Relaxed point defects in SrTa4O11 (P6322)

Each is one defect in a periodic cell, named by the atoms that it adds and removes. Nearby atoms may have rearranged, and its site needn't be the most stable one. Unless it was free, the lattice is the bulk crystal's, which may come from another functional.

Ta in place of one O atom (O65Sr6Ta25, charge +6, atomic moments summing to 0.8 μB), relaxed in r2SCAN:
96
Lattice="9.3949 5.4242 0 0 10.8483 0 0 0 12.356" pbc="T T T"
Ta 4.266 3.429 0.013
Ta 0.78 5.383 0.028
O 4.447 5.352 0.009
Ta 7.378 5.48 0.032
O 2.259 6.787 0.012
Ta 1.214 8.853 0.011
Ta 7.286 9.002 0.029
Ta 3.966 10.88 0
Ta 7.404 12.889 0.01
O 2.243 3.922 0.072
Ta 4.195 7.206 0.062
O 1.705 10.84 0.097
O 8.675 14.852 0.059
Ta 1.231 1.979 0.298
O 6.277 3.718 0.417
O 3.223 9.01 0.434
O 9.338 8.984 0.469
O 4.047 3.132 1.942
O 0.656 5.73 1.938
O 6.979 5.816 1.906
O 1.031 8.476 1.935
O 7.173 8.552 1.922
O 3.77 11.278 1.927
O 7.851 12.871 1.915
O 4.647 7.345 1.95
O 1.477 1.928 2.097
Sr 6.29 3.68 3.045
Ta 0.077 7.224 3.021
Ta 6.244 7.237 3.068
Sr 3.165 9.047 3.084
Sr 9.375 9.06 3.132
Ta 3.252 12.714 3.158
O 8.485 13.993 4.23
O 5.713 5.788 4.342
O 7.88 7.413 4.26
O 1.549 7.452 4.344
O 5.314 8.494 4.315
O 2.498 11.195 4.284
O 8.788 11.194 4.283
O 4.764 12.884 4.316
O 2.193 3.051 4.399
O 6.289 3.661 5.786
O 3.155 9.048 5.795
O 0.024 3.592 5.852
Ta 8.236 14.195 6.034
Ta 8.211 7.444 6.095
Ta 2.448 10.863 6.1
Ta 8.545 10.863 6.114
O 7.087 12.261 6.142
O 8.02 5.393 6.24
Ta 5.317 5.463 6.218
O 3.9 6.777 6.232
Ta 2.003 7.383 6.234
Ta 5.175 8.92 6.197
O 7.074 9.51 6.17
O 4.679 10.878 6.212
Ta 5.187 12.849 6.243
O 0.776 1.24 6.291
Ta 2.037 3.503 6.27
O 3.917 4.079 6.291
O 1.546 5.424 6.299
O 0.795 9.506 6.293
O 6.317 7.26 6.683
O 3.184 12.648 6.69
O 9.361 12.651 6.669
Ta 0 0.02 7.827
O 5.769 5.118 8.082
O 2.15 7.834 8.113
O 4.642 8.927 8.097
O 8.605 10.484 8.128
O 5.493 13.25 8.104
O 1.531 3.292 8.223
O 1.94 10.688 8.24
O 8.286 14.736 8.272
O 8.698 7.229 8.424
Ta 9.269 9.138 9.184
Sr 3.34 12.661 9.243
Sr 0.031 7.2 9.326
Sr 6.196 7.268 9.349
Ta 6.285 3.726 9.385
Ta 3.147 8.983 9.377
O 4.711 3.528 10.417
O 0.674 4.898 10.432
O 3.744 10.522 10.406
O 7.265 13.252 10.421
O 6.943 5.178 10.505
O 4.034 7.731 10.481
O 7.869 8.768 10.475
O 1.505 8.885 10.458
O 3.059 1.839 11.784
O 0.009 7.217 11.899
O 6.244 7.245 12.019
O 8.858 6.674 12.193
O 5.56 9.752 12.315
O 7.919 10.899 12.349
O 5.409 12.362 12.337

Ta in place of one O atom (O65Sr6Ta25, charge -2, atomic moments summing to 0.7 μB), loosely relaxed in r2SCAN:
96
Lattice="9.3949 5.4242 0 0 10.8483 0 0 0 12.356" pbc="T T T"
Ta 4.277 3.39 0.002
O 4.659 5.345 0.019
Ta 7.134 5.464 0.035
O 2.359 6.622 0.025
Ta 1.1 8.981 0.021
Ta 4.062 10.828 0.024
O 1.498 10.858 0.047
O 5.473 12.274 0.009
Ta 7.427 12.828 0.002
O 8.587 14.924 0.022
Ta 4.173 7.239 0.075
O 3.139 9.023 0.405
O 9.372 9.023 0.391
O 6.276 3.624 0.45
O 1.533 1.982 1.857
O 4.055 3.088 1.91
O 0.6 5.733 1.909
O 6.89 5.772 1.931
O 4.656 7.431 1.905
O 0.974 8.497 1.901
O 7.227 8.513 1.88
O 3.749 11.188 1.912
O 7.811 12.851 1.916
Ta 3.047 1.823 3.098
Sr 6.246 3.622 3.086
Ta 0.023 7.17 3.063
Sr 3.136 9.046 3.076
Sr 9.384 9.015 3.121
Ta 6.363 7.275 3.169
O 1.588 7.449 4.249
O 4.689 12.832 4.247
O 8.437 13.927 4.24
O 2.169 3.096 4.296
O 5.61 5.784 4.261
O 7.836 7.447 4.286
O 5.295 8.548 4.267
O 2.425 11.214 4.257
O 8.771 11.169 4.259
O 3.115 9.081 5.721
O 6.262 14.454 5.705
O 0.065 3.687 5.805
O 6.956 12.188 6.13
Ta 5.08 12.838 6.15
Ta 8.269 14.365 6.124
Ta 2.069 3.666 6.242
O 4.002 4.093 6.162
O 7.723 5.401 6.196
O 1.79 5.537 6.163
Ta 5.495 5.468 6.176
O 3.991 6.906 6.187
Ta 1.997 7.455 6.172
Ta 5.095 8.867 6.192
O 0.794 9.471 6.198
O 6.967 9.531 6.192
Ta 2.273 10.886 6.207
O 4.614 10.873 6.225
Ta 8.379 10.869 6.177
O 0.669 1.174 6.346
Ta 8.291 7.524 6.521
O 3.082 1.858 6.61
O 9.382 12.634 6.562
O 6.268 7.277 6.722
O 8.696 10.526 8.026
O 1.733 3.573 8.124
O 5.633 5.082 8.111
O 2.155 7.805 8.096
O 4.657 8.911 8.122
O 5.334 13.216 8.073
O 7.875 14.247 8.076
O 2.363 10.575 8.224
Ta 0.333 0.875 8.45
Ta 9.27 8.839 9.03
Sr 0.007 7.144 9.246
Sr 6.183 7.222 9.306
Ta 3.116 9.028 9.332
Sr 3.286 12.703 9.288
Ta 6.318 14.486 9.251
O 0.91 1.788 10.248
O 4.74 3.416 10.448
O 0.615 5.039 10.431
O 7.81 8.78 10.422
O 7.255 13.193 10.441
O 6.897 5.094 10.466
O 4.033 7.761 10.494
O 1.494 8.853 10.459
O 3.763 10.507 10.462
O 0.023 7.257 11.932
O 3.144 12.604 11.882
O 6.197 7.241 11.953
O 2.296 3.911 12.24
Ta 0.817 5.383 12.242
Ta 1.129 1.993 12.253
O 8.595 6.78 12.345
Ta 7.376 8.902 12.307
O 5.575 9.653 12.341
O 7.865 10.873 12.319

Ta in place of one Sr atom (O66Sr5Ta25, charge +3), loosely relaxed in r2SCAN:
96
Lattice="9.3949 5.4242 0 0 10.8483 0 0 0 12.356" pbc="T T T"
O 4.736 5.43 0.026
Ta 4.249 7.352 0.007
Ta 1.116 8.91 0.007
Ta 4.033 10.845 0.008
O 5.459 12.23 0.024
O 8.609 14.896 0.021
O 2.387 6.717 0.111
O 5.531 9.568 0.104
O 1.488 10.849 0.112
O 0.006 3.617 0.154
O 3.134 9.042 0.481
O 6.266 14.463 0.468
O 4.001 3.115 1.91
O 6.963 5.827 1.909
O 4.879 7.552 1.898
O 0.968 8.276 1.901
O 3.56 11.295 1.902
O 7.83 12.752 1.908
O 1.189 2.337 2.03
O 0.516 5.28 2.03
O 7.699 8.652 2.03
Ta 3.027 1.871 3.071
Ta 6.375 7.293 3.07
Sr 3.134 9.039 3.106
Ta 9.392 12.528 3.069
Sr 6.265 14.463 3.056
Ta 0.001 3.612 3.262
O 1.785 3.239 4.166
O 8.179 7.681 4.166
O 8.835 10.769 4.167
O 5.842 5.878 4.263
O 1.561 7.312 4.257
O 5.413 8.542 4.258
O 2.423 11.261 4.256
O 4.518 12.965 4.263
O 8.432 13.695 4.265
O 3.134 9.038 5.692
O 6.263 14.461 5.68
O 0.003 3.611 5.825
O 3.886 4.124 6.082
O 7.892 5.42 6.082
O 3.93 6.788 6.136
O 0.793 9.459 6.132
O 4.674 10.856 6.133
O 7.011 12.138 6.09
O 0.766 1.298 6.237
Ta 2.019 3.532 6.244
O 1.599 5.437 6.233
Ta 5.381 5.434 6.157
Ta 8.312 7.343 6.246
Ta 2.01 7.377 6.168
Ta 5.147 8.91 6.168
O 7.024 9.515 6.231
Ta 2.25 10.848 6.169
Ta 8.478 10.828 6.246
Ta 5.136 12.791 6.155
Ta 8.283 14.326 6.156
O 3.115 1.837 6.575
O 6.301 7.228 6.579
O 9.378 12.624 6.579
O 5.671 5.084 8.031
O 5.288 13.215 8.03
O 7.837 14.245 8.031
O 1.595 3.452 8.102
O 8.461 7.748 8.101
O 2.169 7.783 8.084
O 4.707 8.835 8.084
O 2.528 10.502 8.084
O 8.746 10.496 8.103
Ta 0.005 3.614 9.309
Sr 0.009 7.246 9.27
Sr 6.251 7.229 9.268
Ta 3.134 9.039 9.255
Sr 3.143 12.642 9.268
Ta 6.265 14.463 9.262
O 0.945 2.289 10.421
O 4.691 3.409 10.434
O 0.675 5.091 10.422
O 6.872 5.08 10.434
O 7.786 8.881 10.422
O 7.229 13.199 10.433
O 4.103 7.783 10.489
O 1.564 8.826 10.491
O 3.731 10.507 10.491
O 3.092 1.807 11.958
O 0.026 7.197 11.955
O 6.284 7.269 11.952
Ta 1.084 1.937 12.329
Ta 4.258 3.476 12.346
O 2.391 4.11 12.31
Ta 0.905 5.391 12.329
Ta 7.147 5.419 12.347
O 8.615 6.749 12.315
Ta 7.411 8.922 12.329
O 7.796 10.856 12.312
Ta 7.384 12.78 12.345

Ta in place of one Sr atom (O66Sr5Ta25, charge +2, atomic moments summing to 0.8 μB), loosely relaxed in r2SCAN:
96
Lattice="9.3949 5.4242 0 0 10.8483 0 0 0 12.356" pbc="T T T"
Ta 4.266 3.463 0.001
O 4.787 5.444 0.031
Ta 7.107 5.416 0.001
Ta 4.276 7.38 0.015
Ta 1.118 8.872 0.016
Ta 4.021 10.867 0.018
O 5.441 12.257 0.029
Ta 7.402 12.814 0.001
O 8.578 14.834 0.025
O 2.399 6.765 0.091
O 5.501 9.563 0.085
O 1.479 10.811 0.1
O 0.016 3.613 0.175
O 6.258 3.613 0.491
O 3.136 9.051 0.486
O 3.994 3.122 1.918
O 6.966 5.825 1.917
O 4.876 7.549 1.904
O 0.963 8.281 1.909
O 3.567 11.294 1.906
O 7.827 12.747 1.919
O 1.251 2.286 1.981
O 0.534 5.36 1.986
O 7.631 8.623 1.987
Ta 3.008 1.874 3.085
Ta 0.003 3.615 3.087
Ta 0.003 7.087 3.088
Ta 6.389 7.307 3.086
Sr 3.133 9.041 3.099
Sr 6.265 14.462 3.071
O 1.78 3.2 4.197
O 8.152 7.706 4.194
O 8.874 10.781 4.197
O 5.841 5.876 4.263
O 1.574 7.326 4.254
O 5.399 8.548 4.253
O 2.421 11.248 4.252
O 4.524 12.959 4.261
O 8.43 13.698 4.267
O 3.129 9.041 5.679
O 6.264 14.453 5.679
O 0.012 3.611 6.008
O 3.934 4.127 6.082
O 7.852 5.385 6.093
O 3.983 6.85 6.148
O 0.807 9.405 6.145
O 4.617 10.862 6.145
O 6.986 12.162 6.092
O 0.727 1.189 6.234
Ta 2.028 3.588 6.213
Ta 5.425 5.442 6.159
O 1.711 5.468 6.233
Ta 8.35 7.328 6.217
Ta 2.003 7.405 6.173
Ta 5.121 8.878 6.174
O 6.961 9.562 6.229
Ta 2.269 10.843 6.172
Ta 8.429 10.799 6.216
Ta 5.109 12.801 6.155
Ta 8.277 14.295 6.158
O 3.08 1.858 6.566
O 6.332 7.242 6.582
O 9.376 12.584 6.57
O 5.686 5.088 8.043
O 5.269 13.222 8.038
O 7.833 14.22 8.04
O 1.622 3.47 8.111
O 8.466 7.721 8.112
O 2.175 7.781 8.092
O 4.708 8.847 8.094
O 2.518 10.504 8.091
O 8.726 10.506 8.11
Sr 3.131 1.807 9.267
Ta 0.012 3.613 9.259
Sr 0.003 7.227 9.264
Sr 6.269 7.233 9.266
Ta 3.133 9.045 9.27
Ta 6.263 14.457 9.264
O 0.94 2.29 10.418
O 4.69 3.41 10.44
O 0.674 5.083 10.419
O 6.874 5.073 10.437
O 7.796 8.885 10.417
O 7.222 13.193 10.436
O 4.118 7.798 10.487
O 1.563 8.812 10.488
O 3.714 10.52 10.494
O 0.029 7.177 11.947
O 6.298 7.284 11.949
O 3.066 1.818 11.967
Ta 1.04 1.882 12.313
O 2.458 4.19 12.288
Ta 0.953 5.383 12.312
O 8.616 6.683 12.294
Ta 7.404 8.972 12.308
O 7.742 10.876 12.299
